Relaxed point defects in Ga3ScO6 (Cm)

Each is one defect in a periodic cell, named by the atoms that it adds and removes. Nearby atoms may have rearranged, and its site needn't be the most stable one. Unless it was free, the lattice is the bulk crystal's, which may come from another functional.

One interstitial H atom (Ga24HO48Sc8, charge +1), loosely relaxed in r2SCAN:
81
Lattice="7.6114 1.5522 -5.728 -6.2611 7.761 -0.0016 4.9108 7.761 5.7312" pbc="T T T"
O 3.154 6.18 -5.134
Ga 6.17 4.657 -4.546
Ga 6.268 1.539 -4.384
O 7.175 3.118 -4.265
O 0.909 7.724 -4.293
Ga 2.847 4.624 -3.998
Ga 2.844 7.73 -3.974
Ga 2.845 10.87 -3.981
O 4.773 1.536 -3.3
O 4.76 4.628 -3.331
O 4.755 7.746 -3.312
O 4.75 10.865 -3.312
O 2.638 3.079 -2.616
O 2.641 6.184 -2.583
O 2.623 9.299 -2.579
O 2.633 12.43 -2.578
Sc 4.648 3.093 -1.808
Sc 4.634 6.191 -1.816
Sc -1.604 7.752 -1.812
Sc 4.618 9.298 -1.821
Sc 4.621 12.411 -1.814
O 0.422 4.649 -1.473
O 6.66 6.187 -1.464
O 0.425 7.754 -1.46
O 6.641 9.305 -1.469
O 0.414 10.845 -1.458
O 6.65 12.432 -1.456
Ga 1.401 3.104 -1.2
Ga 1.396 6.199 -1.187
Ga 7.6 7.746 -1.194
Ga 1.398 9.303 -1.167
Ga 7.583 10.871 -1.246
Ga 1.378 12.403 -1.194
O 4.256 4.641 -0.556
O -2.002 6.209 -0.555
O 4.25 7.745 -0.557
O -2.015 9.302 -0.564
O 4.239 10.859 -0.568
O 4.263 13.981 -0.555
O 10.39 9.401 -0.409
H 9.506 9.808 -0.108
O 8.143 10.766 0.536
O 1.801 3.108 0.598
O 1.777 6.211 0.621
O -4.476 7.748 0.618
O 8.03 7.754 0.602
O 1.787 9.312 0.631
O 1.775 12.409 0.607
Ga 4.803 4.651 1.192
Ga -1.454 6.21 1.194
Ga 4.8 7.742 1.189
Ga -1.468 9.307 1.183
Ga 4.807 10.857 1.167
Ga 4.823 13.936 1.191
O 5.825 12.384 1.416
O -0.473 4.659 1.452
O 5.782 6.199 1.474
O -0.481 7.763 1.46
O 5.771 9.303 1.461
O -0.49 10.857 1.47
Ga 1.454 4.651 1.744
Ga 1.467 13.958 1.749
Ga 1.447 7.76 1.766
Ga 7.696 9.275 1.778
Ga 1.442 10.872 1.755
O 3.398 4.679 2.429
O 3.414 7.755 2.448
O 3.412 10.881 2.404
O 3.419 13.959 2.408
O 1.278 6.234 3.181
O 1.299 9.303 3.174
O 1.28 12.414 3.16
O 1.293 15.505 3.153
Sc 3.349 9.376 3.827
Sc 3.276 6.18 3.893
Sc 3.294 12.434 3.924
O 5.334 9.299 4.286
O -0.973 13.993 4.303
Ga 0.017 12.43 4.537
Ga 0.061 15.514 4.55
O 2.947 10.844 5.155

One interstitial H atom (Ga24HO48Sc8, charge -1), loosely relaxed in r2SCAN:
81
Lattice="7.6114 1.5522 -5.728 -6.2611 7.761 -0.0016 4.9108 7.761 5.7312" pbc="T T T"
O 3.105 6.22 -5.113
Ga 6.14 1.561 -4.517
Ga 6.141 4.652 -4.511
O 7.137 3.105 -4.299
O 0.844 7.761 -4.275
Ga 2.79 4.672 -3.967
Ga 2.792 7.768 -3.964
Ga 2.818 10.866 -4
O 4.705 1.561 -3.333
O 4.706 4.652 -3.329
O 4.765 7.732 -3.318
O 4.752 10.863 -3.33
O 2.65 9.268 -2.65
O 2.642 12.462 -2.661
O 2.557 3.111 -2.599
O 2.641 6.22 -2.562
Sc 4.52 3.108 -1.795
Sc 4.683 6.191 -1.815
Sc -1.562 7.784 -1.822
Sc 4.647 9.301 -1.841
Sc 4.628 12.412 -1.839
O 0.21 10.859 -1.576
O 6.683 9.24 -1.476
O 6.665 12.439 -1.486
O 0.401 4.718 -1.445
O 6.708 6.093 -1.44
O 0.457 7.864 -1.437
Ga 1.319 3.132 -1.203
Ga 1.388 6.282 -1.184
Ga 7.633 7.672 -1.188
Ga 1.449 9.488 -1.166
Ga 7.563 10.844 -1.182
Ga 1.445 12.236 -1.168
H 2.414 10.868 -0.886
O -1.985 6.231 -0.573
O 4.266 7.756 -0.567
O -2.062 9.291 -0.555
O 4.568 10.853 -0.559
O 4.246 13.955 -0.565
O 4.201 4.681 -0.544
O 10.516 9.308 -0.543
O 1.783 3.106 0.569
O 1.756 6.215 0.622
O 8.029 7.749 0.609
O -4.482 7.756 0.584
O 7.976 10.868 0.61
O 1.703 9.277 0.691
O 1.697 12.455 0.69
Ga 4.808 4.666 1.184
Ga -1.465 6.2 1.179
Ga 4.76 7.765 1.194
Ga -1.458 9.309 1.17
Ga 4.854 10.861 1.232
Ga 4.778 13.974 1.185
O -0.495 10.865 1.44
O -0.491 4.653 1.452
O 5.748 6.229 1.486
O -0.51 7.752 1.477
O 5.775 9.28 1.506
O 5.772 12.447 1.503
Ga 1.457 4.648 1.741
Ga 7.708 9.298 1.744
Ga 1.42 7.747 1.792
Ga 1.448 10.866 1.778
Ga 1.43 13.988 1.783
O 3.413 4.669 2.412
O 3.379 7.764 2.437
O 3.411 10.866 2.415
O 3.401 13.985 2.426
O 1.28 6.198 3.162
O 1.255 9.317 3.211
O 1.281 12.422 3.199
O 1.293 15.518 3.161
Sc 3.286 6.207 3.917
Sc 3.254 9.315 3.936
Sc 3.287 12.432 3.916
O 5.291 9.319 4.272
O -0.95 13.983 4.28
Ga 0.028 15.539 4.526
Ga 0.014 12.426 4.551
O 2.925 10.883 5.184
